Relaxed crystal structures

Yb2MgS4 (Fd-3m), relaxed in r2SCAN:
{"group": "Fd-3m", "origin": 2, "cell": {"a": 11.009}, "sites": [["Yb", "16c", 0, 0, 0], ["Mg", "8b", 0.375, 0.375, 0.375], ["S", "32e", 0.2453, 0.2453, 0.2453]]}

EuEr2S4 (Pnma), relaxed in r2SCAN:
{"group": "Pnma", "cell": {"a": 11.856, "b": 3.929, "c": 14.14}, "sites": [["Eu", "4c", 0.2419, 0.25, 0.1627], ["Er", "4c", 0.0658, 0.25, 0.3891], ["Er", "4c", 0.0826, 0.25, 0.9002], ["S", "4c", 0.0883, 0.25, 0.5783], ["S", "4c", 0.2936, 0.25, 0.8246], ["S", "4c", 0.3697, 0.25, 0.529], ["S", "4c", 0.4753, 0.25, 0.2844]]}
